Relaxed structures from a DFT study of In on Si's site at the C core of the basal 90° Shockley partial in SiC (P63mc)

They can include metastable forms and reference structures, such as a clean host or a free molecule. Learned potentials proposed many of the starting structures, and made any amorphous part.

The defect in the dipole's cell (C448InSi447, net moment 1 μB), relaxed in r2SCAN:
896
Lattice="19.5527 -20.1928 -1.5565 17.7566 20.1928 1.5522 0 0 12.3107" pbc="T T T"
C 8.896 -5.511 -0.071
C 17.577 -17.965 -0.012
Si 19.367 -17.34 -0.006
C 19.453 -15.448 -0.008
Si 15.937 -14.796 -0.01
Si 21.24 -14.82 -0.008
C 15.97 -12.907 -0.011
C 21.282 -12.918 -0.011
Si 14.205 -12.278 -0.012
Si 19.511 -12.287 -0.011
Si 24.848 -12.298 -0.017
C 14.206 -10.406 -0.014
C 19.521 -10.395 -0.011
C 24.863 -10.388 -0.013
Si 12.43 -9.796 -0.016
Si 17.743 -9.767 -0.012
Si 28.432 -9.753 -0.015
Si 23.082 -9.749 -0.011
C 12.415 -7.924 -0.023
C 17.723 -7.875 -0.012
C 23.076 -7.84 -0.01
C 28.442 -7.825 -0.008
Si 8.886 -7.359 -0.038
Si 14.176 -7.294 -0.016
Si 19.491 -7.241 -0.011
Si 24.858 -7.193 -0.008
Si 30.235 -7.201 -0.016
C 14.14 -5.422 -0.015
C 19.439 -5.351 -0.01
C 24.83 -5.282 -0.003
C 30.262 -5.285 -0.02
Si 10.657 -4.902 -0.03
Si 5.412 -4.817 -0.025
Si 15.882 -4.756 -0.01
Si 21.203 -4.705 -0.01
Si 32.083 -4.687 -0.011
Si 26.62 -4.615 0.031
C 10.687 -3.076 -0.03
C 5.495 -2.926 -0.022
C 15.788 -2.865 -0.004
C 21.089 -2.81 -0.012
C 32.164 -2.782 -0.016
Si 14.005 -2.27 -0.003
Si 3.794 -2.239 0.011
Si 19.27 -2.199 -0.008
Si 24.643 -2.114 0.012
Si 30.376 -2.106 -0.028
C 13.809 -0.38 0.014
C 19.06 -0.313 -0.005
C 36.011 -0.303 -0.004
C 26.565 -2.681 0.091
C 4.061 -0.342 0.075
Si 12.01 0.194 0.052
Si 5.924 0.257 0.11
Si 27.169 0.537 0.371
In 9.298 0.245 1.043
C 8.103 -3.01 1.335
Si 8.044 -4.871 1.445
Si 25.078 0.535 1.403
C 20.228 -17.978 1.536
Si 22.033 -17.357 1.541
C 22.116 -15.461 1.533
C 16.805 -15.433 1.528
Si 18.582 -14.807 1.529
Si 23.914 -14.841 1.528
C 13.325 -12.885 1.528
C 18.622 -12.912 1.528
C 23.951 -12.93 1.525
Si 16.856 -12.283 1.527
Si 22.176 -12.29 1.528
C 11.549 -10.415 1.525
C 16.861 -10.401 1.526
C 22.19 -10.39 1.528
C 27.538 -10.397 1.525
Si 9.773 -9.812 1.522
Si 15.085 -9.781 1.526
Si 20.407 -9.76 1.528
Si 25.759 -9.746 1.526
C 9.767 -7.948 1.509
C 15.066 -7.9 1.524
C 20.392 -7.861 1.529
C 25.762 -7.825 1.53
Si 11.533 -7.334 1.523
Si 16.827 -7.26 1.527
Si 22.167 -7.222 1.529
Si 27.549 -7.182 1.535
C 11.516 -5.475 1.525
C 6.266 -5.45 1.512
C 16.778 -5.376 1.529
C 22.12 -5.328 1.53
C 27.558 -5.263 1.547
Si 13.258 -4.809 1.525
Si 18.531 -4.727 1.53
Si 23.893 -4.673 1.533
Si 29.386 -4.653 1.533
C 2.893 -2.868 1.542
C 13.198 -2.933 1.537
C 18.419 -2.835 1.532
C 23.777 -2.779 1.535
C 29.456 -2.757 1.533
Si 6.392 -2.374 1.513
Si 11.432 -2.359 1.519
Si 16.617 -2.221 1.538
Si 21.941 -2.174 1.532
Si 33.118 -2.172 1.528
C 21.694 -0.292 1.529
C 33.36 -0.28 1.501
Si 19.895 0.328 1.538
Si 35.16 0.337 1.525
Si 29.926 0.395 1.524
C 14.375 2.171 1.547
C 19.723 2.22 1.54
C 8.884 2.317 1.458
Si 10.721 2.79 1.529
Si 16.147 2.818 1.543
Si 21.467 2.865 1.539
Si 31.856 2.893 1.545
C 5.242 4.709 1.54
C 10.687 4.69 1.534
C 16.063 4.71 1.542
C 21.394 4.749 1.544
C 31.92 4.778 1.543
Si 7.047 5.335 1.514
Si 12.467 5.326 1.54
Si 17.834 5.353 1.542
Si 28.424 5.456 1.548
C 12.444 7.235 1.541
C 17.795 7.249 1.543
C 7.072 7.25 1.53
C 23.117 7.282 1.546
C 28.425 7.32 1.542
Si 10.653 7.863 1.539
Si 16.01 7.868 1.542
Si 21.34 7.886 1.544
Si 26.65 7.913 1.547
C 10.657 9.78 1.542
C 16.006 9.764 1.544
C 21.328 9.764 1.542
C 26.644 9.773 1.537
Si 14.229 10.404 1.544
Si 19.557 10.395 1.543
Si 24.867 10.38 1.539
C 24.867 12.248 1.533
C 14.252 12.311 1.547
C 19.572 12.287 1.544
Si 16.041 12.93 1.547
Si 21.348 12.898 1.541
C 16.097 14.825 1.55
C 21.391 14.781 1.542
Si 17.893 15.45 1.55
Si 27.662 -2.091 1.607
C 11.287 -0.524 1.583
C 1.346 -0.315 1.553
C 16.399 -0.335 1.555
Si 3.151 0.309 1.571
Si 14.576 0.276 1.578
C 3.346 2.2 1.556
C 30.082 2.288 1.558
C 24.909 2.386 1.551
Si 5.17 2.81 1.553
Si 26.661 2.991 1.602
C 26.663 4.846 1.573
Si 23.144 5.403 1.55
C 18.007 17.347 1.557
Si 16.257 17.995 1.553
C 28.156 -0.238 1.737
C 6.765 -0.535 1.807
C 8.132 -0.599 2.661
Si 8.815 -2.384 2.915
Si 8.884 -7.343 3.042
C 8.88 -5.482 3.015
Si 10.624 -4.845 3.047
Si 24.684 -2.118 3.044
C 24.411 -0.236 3
C 30.82 -0.248 3.015
Si 22.555 0.361 3.048
Si 7.912 2.787 3.001
C 17.572 -17.964 3.067
Si 19.363 -17.34 3.072
C 19.45 -15.447 3.069
Si 15.948 -14.783 3.068
Si 21.237 -14.819 3.07
C 15.976 -12.899 3.067
C 21.28 -12.917 3.067
Si 14.208 -12.28 3.068
Si 19.509 -12.287 3.067
Si 24.85 -12.299 3.063
C 14.207 -10.409 3.066
C 19.52 -10.395 3.067
C 24.864 -10.389 3.066
Si 12.433 -9.8 3.063
Si 17.742 -9.768 3.066
Si 23.082 -9.75 3.067
Si 28.433 -9.752 3.066
C 12.421 -7.934 3.057
C 17.722 -7.876 3.066
C 23.076 -7.84 3.068
C 28.443 -7.824 3.075
Si 14.178 -7.293 3.063
Si 19.49 -7.242 3.067
Si 24.859 -7.194 3.069
Si 30.236 -7.201 3.076
C 14.141 -5.419 3.064
C 19.438 -5.353 3.069
C 24.833 -5.285 3.069
C 30.264 -5.285 3.084
Si 5.416 -4.817 3.063
Si 15.88 -4.752 3.069
Si 21.201 -4.707 3.069
Si 32.089 -4.695 3.075
Si 26.623 -4.617 3.076
C 10.582 -2.956 3.053
C 5.508 -2.933 3.068
C 15.78 -2.859 3.076
C 21.083 -2.815 3.069
C 32.184 -2.801 3.079
C 26.573 -2.686 3.078
Si 13.99 -2.257 3.08
Si 3.791 -2.245 3.079
Si 19.267 -2.2 3.072
Si 30.414 -2.11 3.07
C 13.717 -0.372 3.14
C 3.973 -0.343 3.112
C 19.049 -0.316 3.071
C 36.001 -0.301 3.076
Si 0.502 0.323 3.095
Si 17.25 0.309 3.083
Si 32.563 0.361 3.053
C 11.641 2.11 3.08
C 6.054 2.153 3.082
C 17.067 2.203 3.079
C 22.353 2.247 3.08
C 32.709 2.255 3.077
C 27.525 2.376 3.148
Si 13.441 2.775 3.085
Si 18.822 2.842 3.077
Si 24.069 2.929 3.1
Si 34.483 2.871 3.078
Si 29.275 2.998 3.093
C 7.934 4.693 3.051
C 13.37 4.679 3.08
C 18.738 4.73 3.08
C 24.028 4.8 3.1
C 29.299 4.85 3.083
Si 9.751 5.299 3.071
Si 15.152 5.332 3.082
Si 20.497 5.373 3.082
Si 25.781 5.444 3.107
Si 31.069 5.434 3.082
C 9.755 7.224 3.078
C 15.119 7.238 3.082
C 20.461 7.262 3.082
C 25.768 7.309 3.09
Si 7.974 7.877 3.074
Si 13.332 7.864 3.082
Si 18.681 7.877 3.081
Si 23.992 7.902 3.085
Si 29.309 7.915 3.081
C 13.331 9.771 3.084
C 18.671 9.765 3.082
C 23.983 9.768 3.079
Si 11.553 10.424 3.082
Si 16.898 10.399 3.082
Si 22.212 10.391 3.08
C 11.569 12.348 3.086
C 16.92 12.298 3.084
C 22.22 12.273 3.079
Si 18.701 12.918 3.084
Si 23.995 12.87 3.071
Si 13.367 12.953 3.085
C 18.756 14.809 3.087
C 13.413 14.853 3.086
Si 20.542 15.428 3.084
Si 15.223 15.468 3.088
C 15.33 17.367 3.089
Si 18.913 17.981 3.095
Si 11.824 0.2 3.169
Si 5.755 0.269 3.178
Si 27.875 0.565 3.443
Si 8.305 0.243 4.361
C 8.056 -3.02 4.504
Si 29.969 0.54 4.473
C 8.773 2.103 4.516
C 20.226 -17.977 4.611
Si 22.03 -17.355 4.617
C 22.113 -15.46 4.608
C 16.802 -15.435 4.607
Si 18.581 -14.809 4.609
Si 23.912 -14.84 4.604
C 13.322 -12.892 4.606
C 18.622 -12.913 4.607
C 23.949 -12.93 4.601
Si 16.856 -12.283 4.607
Si 22.175 -12.29 4.605
C 11.55 -10.414 4.602
C 16.86 -10.4 4.606
C 22.19 -10.39 4.605
C 27.539 -10.399 4.602
Si 9.773 -9.812 4.597
Si 15.085 -9.779 4.604
Si 20.408 -9.759 4.606
Si 25.76 -9.746 4.605
C 9.767 -7.948 4.581
C 15.066 -7.897 4.603
C 20.394 -7.859 4.606
C 25.761 -7.824 4.608
Si 11.532 -7.33 4.587
Si 16.826 -7.259 4.605
Si 22.17 -7.22 4.607
Si 27.545 -7.173 4.614
C 6.258 -5.465 4.596
C 11.512 -5.467 4.58
C 16.777 -5.375 4.607
C 22.128 -5.323 4.607
C 27.536 -5.239 4.626
Si 8.023 -4.877 4.558
Si 13.253 -4.805 4.599
Si 18.53 -4.727 4.608
Si 23.905 -4.666 4.606
Si 29.34 -4.601 4.609
C 2.894 -2.863 4.619
C 13.187 -2.924 4.608
C 18.417 -2.835 4.611
C 23.812 -2.764 4.598
C 29.338 -2.628 4.606
Si 11.419 -2.372 4.619
Si 6.377 -2.298 4.617
Si 16.618 -2.219 4.614
Si 21.953 -2.171 4.601
Si 33.129 -2.174 4.609
C 1.357 -0.316 4.642
C 16.413 -0.333 4.622
C 21.696 -0.292 4.578
C 33.361 -0.282 4.607
Si 14.603 0.283 4.637
Si 19.895 0.328 4.599
Si 35.159 0.338 4.618
Si 25.119 0.388 4.599
C 3.359 2.194 4.641
C 14.393 2.178 4.619
C 19.718 2.22 4.614
C 24.956 2.285 4.632
C 30.14 2.39 4.622
Si 10.674 2.684 4.599
Si 5.188 2.798 4.642
Si 16.157 2.823 4.618
Si 21.46 2.865 4.616
Si 31.89 2.936 4.618
C 10.648 4.623 4.611
C 5.247 4.702 4.624
C 16.068 4.713 4.619
C 21.391 4.751 4.62
C 26.661 4.832 4.649
C 31.939 4.807 4.619
Si 7.052 5.325 4.603
Si 12.447 5.296 4.616
Si 17.837 5.356 4.619
Si 23.138 5.416 4.626
Si 28.424 5.446 4.631
C 7.073 7.245 4.613
C 12.432 7.218 4.618
C 17.797 7.251 4.62
C 23.113 7.29 4.623
C 28.425 7.313 4.622
Si 10.651 7.863 4.617
Si 16.012 7.87 4.62
Si 21.338 7.89 4.621
Si 26.65 7.912 4.625
C 10.657 9.78 4.62
C 16.006 9.766 4.621
C 21.327 9.767 4.619
C 26.643 9.772 4.615
Si 14.229 10.406 4.621
Si 19.557 10.397 4.62
Si 24.868 10.383 4.616
C 14.252 12.314 4.623
C 19.573 12.288 4.622
C 24.868 12.253 4.61
Si 16.041 12.931 4.623
Si 21.349 12.899 4.619
C 16.097 14.826 4.625
C 21.394 14.782 4.62
Si 17.893 15.452 4.626
C 18.006 17.351 4.632
Si 16.254 17.995 4.63
Si 27.381 -2.062 4.674
C 6.56 -0.393 4.727
Si 3.172 0.303 4.673
Si 26.667 2.972 4.675
C 11.023 -0.541 4.823
C 26.894 -0.232 4.799
C 9.482 -0.554 5.517
Si 8.976 -2.389 5.973
C 17.576 -17.965 6.143
Si 19.366 -17.341 6.149
C 19.451 -15.448 6.147
Si 15.937 -14.796 6.145
Si 21.238 -14.82 6.148
C 15.969 -12.907 6.144
C 21.281 -12.918 6.145
Si 14.205 -12.278 6.143
Si 19.51 -12.286 6.145
Si 24.849 -12.301 6.139
C 14.205 -10.406 6.142
C 19.52 -10.395 6.144
C 24.864 -10.391 6.143
Si 12.43 -9.795 6.14
Si 17.743 -9.767 6.144
Si 23.083 -9.751 6.144
Si 28.434 -9.752 6.141
C 12.415 -7.923 6.134
C 17.723 -7.875 6.143
C 23.076 -7.841 6.146
C 28.443 -7.824 6.147
Si 8.885 -7.358 6.119
Si 14.174 -7.288 6.14
Si 19.492 -7.241 6.145
Si 24.858 -7.193 6.147
Si 30.236 -7.201 6.139
C 8.893 -5.51 6.091
C 14.135 -5.411 6.143
C 19.44 -5.351 6.145
C 30.262 -5.285 6.135
Si 10.648 -4.893 6.132
Si 5.408 -4.816 6.133
Si 15.879 -4.751 6.145
Si 21.204 -4.705 6.145
Si 32.083 -4.687 6.144
C 10.655 -3.061 6.141
C 5.485 -2.93 6.136
C 21.09 -2.81 6.143
C 32.165 -2.782 6.139
Si 19.272 -2.198 6.147
Si 30.376 -2.106 6.127
C 19.062 -0.313 6.15
C 24.234 -0.26 6.103
C 30.643 -0.215 6.08
Si 22.49 0.351 6.128
Si 32.496 0.371 6.125
C 11.683 2.12 6.139
Si 7.942 2.74 6.106
C 7.949 4.66 6.134
Si 9.755 5.289 6.148
C 24.831 -5.282 6.152
Si 26.62 -4.615 6.186
C 15.779 -2.86 6.152
C 26.565 -2.681 6.247
Si 13.993 -2.258 6.152
Si 3.786 -2.238 6.168
Si 24.643 -2.114 6.167
C 13.787 -0.37 6.176
C 4.035 -0.343 6.235
C 36.011 -0.303 6.151
Si 11.99 0.224 6.213
Si 0.497 0.324 6.171
Si 17.249 0.31 6.161
C 6.086 2.151 6.196
C 17.066 2.203 6.159
C 22.344 2.246 6.151
C 32.697 2.256 6.156
C 27.513 2.354 6.227
Si 13.462 2.792 6.15
Si 18.823 2.841 6.157
Si 24.064 2.934 6.154
Si 29.267 2.946 6.176
Si 34.479 2.867 6.159
C 13.377 4.688 6.155
C 18.738 4.729 6.158
C 24.026 4.802 6.158
C 29.292 4.818 6.168
Si 15.156 5.338 6.156
Si 20.498 5.372 6.16
Si 25.78 5.441 6.18
Si 31.062 5.423 6.16
C 9.755 7.218 6.154
C 15.121 7.24 6.158
C 20.461 7.262 6.16
C 25.768 7.308 6.166
Si 7.975 7.876 6.152
Si 13.332 7.861 6.156
Si 18.681 7.878 6.159
Si 23.992 7.902 6.162
Si 29.309 7.917 6.159
C 13.333 9.767 6.158
C 18.671 9.765 6.159
C 23.983 9.769 6.156
Si 11.555 10.419 6.16
Si 16.898 10.399 6.16
Si 22.21 10.389 6.158
C 11.575 12.336 6.164
C 16.919 12.298 6.162
C 22.217 12.269 6.157
Si 18.701 12.919 6.161
Si 23.992 12.862 6.151
Si 13.37 12.95 6.164
C 13.419 14.85 6.168
C 18.756 14.81 6.163
Si 20.542 15.431 6.162
Si 15.226 15.467 6.166
C 15.336 17.365 6.17
Si 18.914 17.981 6.174
Si 5.899 0.252 6.304
Si 27.169 0.537 6.526
Si 9.409 0.208 7.347
C 8.072 -3.026 7.516
Si 8.032 -4.878 7.61
Si 25.078 0.535 7.559
C 8.965 2.105 7.574
C 20.226 -17.979 7.692
Si 22.032 -17.357 7.696
C 22.114 -15.462 7.688
C 16.804 -15.433 7.684
Si 18.581 -14.807 7.684
Si 23.912 -14.843 7.681
C 13.325 -12.886 7.683
C 18.622 -12.912 7.683
C 23.949 -12.931 7.679
Si 16.856 -12.283 7.682
Si 22.175 -12.29 7.683
C 11.55 -10.416 7.68
C 16.861 -10.4 7.681
C 22.19 -10.39 7.683
C 27.54 -10.398 7.678
Si 9.774 -9.813 7.677
Si 15.085 -9.781 7.68
Si 20.408 -9.76 7.683
Si 25.76 -9.746 7.681
C 9.768 -7.95 7.663
C 15.067 -7.899 7.677
C 20.393 -7.861 7.684
C 25.762 -7.826 7.685
Si 11.533 -7.331 7.677
Si 16.827 -7.259 7.681
Si 22.168 -7.222 7.684
Si 27.55 -7.182 7.69
C 6.258 -5.458 7.669
C 11.513 -5.47 7.679
C 16.778 -5.375 7.682
C 22.121 -5.328 7.685
C 27.558 -5.263 7.702
Si 13.246 -4.793 7.68
Si 18.531 -4.727 7.684
Si 23.894 -4.673 7.688
Si 29.386 -4.653 7.688
C 2.887 -2.871 7.698
C 13.173 -2.902 7.691
C 18.42 -2.834 7.685
C 23.778 -2.779 7.69
C 29.456 -2.757 7.689
Si 6.369 -2.361 7.676
Si 11.4 -2.317 7.675
Si 16.619 -2.219 7.69
Si 21.941 -2.174 7.687
Si 33.118 -2.173 7.683
C 11.158 -0.426 7.737
C 1.339 -0.316 7.712
C 16.402 -0.333 7.705
C 21.695 -0.292 7.684
C 33.361 -0.28 7.657
Si 3.143 0.306 7.732
Si 14.583 0.282 7.727
Si 19.896 0.328 7.693
Si 35.161 0.336 7.681
Si 29.926 0.395 7.68
C 3.346 2.198 7.713
C 14.381 2.176 7.701
C 19.723 2.221 7.696
C 30.082 2.288 7.714
C 24.909 2.387 7.706
Si 5.173 2.805 7.71
Si 10.752 2.759 7.672
Si 16.152 2.821 7.698
Si 21.467 2.865 7.694
Si 31.856 2.893 7.7
C 5.242 4.706 7.698
C 10.684 4.663 7.688
C 16.065 4.712 7.697
C 21.394 4.749 7.699
C 26.663 4.846 7.728
C 31.92 4.778 7.699
Si 7.051 5.32 7.67
Si 12.466 5.317 7.695
Si 17.835 5.355 7.697
Si 23.145 5.403 7.706
Si 28.424 5.456 7.703
C 7.073 7.241 7.685
C 12.441 7.229 7.696
C 17.796 7.25 7.698
C 23.117 7.282 7.701
C 28.425 7.32 7.697
Si 10.653 7.859 7.694
Si 16.011 7.869 7.698
Si 21.34 7.886 7.699
Si 26.649 7.913 7.702
C 10.657 9.778 7.698
C 16.006 9.765 7.699
C 21.328 9.764 7.697
C 26.643 9.773 7.692
Si 14.229 10.403 7.699
Si 19.557 10.395 7.698
Si 24.867 10.38 7.694
C 24.867 12.248 7.689
C 14.252 12.31 7.702
C 19.572 12.286 7.699
Si 16.041 12.93 7.702
Si 21.347 12.897 7.697
C 16.097 14.825 7.704
C 21.389 14.78 7.698
Si 17.893 15.45 7.704
C 18.007 17.347 7.711
Si 16.257 17.995 7.708
Si 27.662 -2.091 7.763
Si 26.661 2.991 7.757
C 6.719 -0.52 7.902
C 28.156 -0.238 7.892
C 8.235 -0.516 8.576
Si 8.808 -2.347 9.063
Si 7.937 2.731 9.136
C 17.572 -17.964 9.223
Si 19.362 -17.339 9.227
C 19.449 -15.447 9.225
Si 15.948 -14.783 9.223
Si 21.237 -14.818 9.225
C 15.976 -12.899 9.223
C 21.28 -12.917 9.222
Si 14.208 -12.281 9.223
Si 19.509 -12.286 9.223
Si 24.85 -12.299 9.214
C 14.208 -10.409 9.22
C 19.52 -10.395 9.222
C 24.864 -10.389 9.22
Si 12.433 -9.801 9.217
Si 17.742 -9.768 9.221
Si 23.082 -9.75 9.222
Si 28.433 -9.752 9.22
C 12.422 -7.934 9.21
C 17.722 -7.876 9.221
C 23.076 -7.84 9.223
C 28.443 -7.824 9.23
Si 8.885 -7.349 9.196
Si 14.178 -7.292 9.213
Si 19.49 -7.242 9.222
Si 24.859 -7.194 9.224
Si 30.236 -7.201 9.231
C 8.882 -5.492 9.167
C 14.142 -5.417 9.211
C 19.438 -5.353 9.223
C 24.833 -5.285 9.224
C 30.264 -5.285 9.24
Si 5.409 -4.822 9.218
Si 10.62 -4.839 9.198
Si 15.881 -4.752 9.22
Si 21.202 -4.707 9.224
Si 32.089 -4.695 9.23
Si 26.623 -4.617 9.231
C 5.493 -2.942 9.225
C 10.577 -2.946 9.202
C 15.785 -2.859 9.225
C 21.084 -2.815 9.224
C 32.184 -2.801 9.235
C 26.573 -2.686 9.234
Si 13.997 -2.256 9.23
Si 3.784 -2.248 9.237
Si 19.268 -2.2 9.226
Si 24.684 -2.118 9.199
Si 30.414 -2.11 9.226
C 19.051 -0.316 9.224
C 35.999 -0.302 9.233
C 24.411 -0.236 9.156
C 30.82 -0.248 9.17
Si 17.252 0.309 9.235
Si 22.555 0.36 9.203
Si 32.563 0.361 9.208
C 6.063 2.133 9.231
C 11.662 2.114 9.24
C 17.067 2.203 9.236
C 22.353 2.247 9.235
C 32.709 2.255 9.233
Si 13.45 2.78 9.243
Si 18.822 2.843 9.233
Si 34.483 2.871 9.233
Si 29.275 2.998 9.248
C 7.947 4.654 9.185
C 13.373 4.681 9.236
C 18.738 4.73 9.235
C 29.299 4.849 9.238
Si 9.755 5.284 9.223
Si 15.153 5.334 9.237
Si 20.498 5.373 9.237
Si 31.069 5.434 9.237
C 9.755 7.215 9.232
C 15.12 7.239 9.237
C 20.461 7.262 9.237
C 25.768 7.309 9.245
Si 7.975 7.876 9.225
Si 13.331 7.862 9.237
Si 18.681 7.877 9.236
Si 23.992 7.902 9.24
Si 29.31 7.915 9.236
C 13.331 9.769 9.239
C 18.671 9.765 9.237
C 23.982 9.768 9.233
Si 11.553 10.423 9.237
Si 16.898 10.399 9.238
Si 22.21 10.389 9.235
C 11.569 12.347 9.241
C 16.919 12.297 9.24
C 22.217 12.269 9.235
Si 18.699 12.917 9.239
Si 23.992 12.866 9.227
Si 13.367 12.953 9.24
C 18.754 14.808 9.242
C 13.413 14.853 9.241
Si 20.538 15.427 9.24
Si 15.223 15.468 9.243
C 15.33 17.366 9.245
C 13.726 -0.372 9.278
C 3.971 -0.349 9.274
Si 5.764 0.238 9.307
Si 11.86 0.206 9.318
Si 0.5 0.323 9.253
C 27.525 2.376 9.303
Si 24.069 2.929 9.256
C 24.028 4.8 9.255
Si 25.781 5.443 9.262
Si 18.91 17.98 9.252
Si 27.875 0.564 9.598
Si 8.351 0.211 10.372
C 8.043 -3.046 10.627
Si 29.969 0.54 10.628
C 9.768 -7.951 10.736
Si 11.533 -7.332 10.739
C 6.253 -5.474 10.749
C 11.517 -5.47 10.727
Si 8.017 -4.891 10.7
C 21.695 -0.292 10.734
C 8.784 2.092 10.673
Si 7.052 5.324 10.738
C 20.227 -17.976 10.765
Si 22.031 -17.354 10.769
C 22.115 -15.459 10.762
C 16.803 -15.435 10.763
Si 18.581 -14.809 10.764
Si 23.914 -14.84 10.755
C 13.322 -12.892 10.762
C 18.622 -12.913 10.762
C 23.951 -12.93 10.754
Si 16.856 -12.283 10.762
Si 22.176 -12.29 10.76
C 11.55 -10.415 10.756
C 16.861 -10.4 10.761
C 22.19 -10.39 10.761
C 27.537 -10.399 10.756
Si 9.774 -9.813 10.752
Si 15.086 -9.78 10.758
Si 20.408 -9.759 10.761
Si 25.759 -9.745 10.759
C 15.066 -7.898 10.755
C 20.394 -7.859 10.761
C 25.761 -7.823 10.764
Si 16.827 -7.26 10.759
Si 22.17 -7.219 10.762
Si 27.545 -7.173 10.769
C 16.777 -5.376 10.76
C 22.127 -5.323 10.763
C 27.535 -5.239 10.781
Si 13.262 -4.814 10.751
Si 18.53 -4.728 10.762
Si 23.905 -4.666 10.762
Si 29.34 -4.602 10.765
C 2.893 -2.864 10.779
C 13.214 -2.941 10.755
C 18.419 -2.836 10.765
C 23.811 -2.764 10.754
C 29.338 -2.628 10.761
Si 11.458 -2.388 10.756
Si 6.383 -2.311 10.759
Si 16.62 -2.221 10.767
Si 21.952 -2.172 10.757
Si 33.129 -2.174 10.765
Si 27.381 -2.062 10.829
C 1.359 -0.316 10.801
C 16.417 -0.335 10.773
C 33.36 -0.282 10.763
Si 3.176 0.302 10.825
Si 14.608 0.281 10.785
Si 19.893 0.327 10.755
Si 35.158 0.338 10.775
Si 25.119 0.388 10.755
C 3.361 2.193 10.794
C 14.39 2.175 10.779
C 19.718 2.22 10.77
C 24.956 2.285 10.787
C 30.14 2.39 10.777
Si 10.677 2.68 10.756
Si 5.191 2.79 10.785
Si 16.156 2.822 10.776
Si 21.46 2.865 10.772
Si 31.89 2.936 10.774
Si 26.667 2.972 10.831
C 10.649 4.621 10.768
C 5.249 4.697 10.773
C 16.068 4.712 10.774
C 21.391 4.75 10.776
C 26.661 4.832 10.804
C 31.939 4.807 10.775
Si 12.447 5.296 10.772
Si 17.837 5.355 10.775
Si 23.138 5.415 10.782
Si 28.424 5.445 10.786
C 7.073 7.244 10.756
C 12.433 7.218 10.774
C 17.797 7.251 10.775
C 23.113 7.289 10.779
C 28.425 7.313 10.778
Si 10.651 7.862 10.77
Si 16.011 7.869 10.775
Si 21.337 7.889 10.776
Si 26.65 7.911 10.781
C 10.657 9.779 10.774
C 16.006 9.765 10.776
C 21.326 9.765 10.774
C 26.643 9.77 10.769
Si 14.229 10.406 10.776
Si 19.556 10.395 10.776
Si 24.868 10.38 10.771
C 24.868 12.25 10.765
C 14.252 12.313 10.778
C 19.571 12.286 10.777
Si 16.041 12.931 10.779
Si 21.346 12.896 10.775
C 16.097 14.826 10.781
C 21.388 14.778 10.776
Si 17.892 15.451 10.782
C 18.004 17.35 10.79
Si 16.253 17.995 10.787
C 11.101 -0.563 10.919
C 6.619 -0.412 10.851
C 26.894 -0.232 10.954
C 9.572 -0.687 11.352
Si 9.018 -2.41 12.044
C 30.642 -0.216 12.235
C 24.234 -0.26 12.258
Si 0.497 0.325 12.325
Si 17.245 0.308 12.318
Si 22.49 0.351 12.283
Si 32.496 0.371 12.281
C 11.659 2.104 12.31
C 6.085 2.151 12.346
C 17.065 2.201 12.316
C 22.344 2.246 12.306
C 32.697 2.256 12.312
Si 7.923 2.79 12.251
Si 13.448 2.784 12.312
Si 18.822 2.839 12.313
Si 24.064 2.934 12.309
Si 29.267 2.946 12.331
Si 34.479 2.868 12.315
C 7.937 4.697 12.269
C 13.373 4.683 12.312
C 18.738 4.728 12.314
C 24.026 4.802 12.314
C 29.292 4.818 12.324
Si 9.752 5.299 12.299
Si 15.154 5.334 12.311
Si 20.498 5.372 12.315
Si 25.78 5.441 12.336
Si 31.062 5.423 12.315
C 9.756 7.225 12.307
C 15.12 7.238 12.313
C 20.461 7.261 12.315
C 25.768 7.308 12.322
Si 7.974 7.876 12.302
Si 13.333 7.863 12.311
Si 18.681 7.877 12.315
Si 23.992 7.901 12.317
Si 29.31 7.916 12.314
C 13.333 9.768 12.313
C 18.671 9.764 12.315
C 23.983 9.768 12.311
Si 11.555 10.419 12.314
Si 16.897 10.399 12.316
Si 22.209 10.387 12.313
C 11.575 12.336 12.319
C 16.919 12.298 12.318
C 22.215 12.265 12.312
Si 18.7 12.918 12.317
Si 23.989 12.857 12.306
Si 13.37 12.95 12.32
C 13.419 14.85 12.323
C 18.755 14.809 12.32
Si 20.54 15.429 12.318
Si 15.226 15.467 12.322
C 15.336 17.365 12.326
Si 18.914 17.98 12.332
C 27.513 2.354 12.382
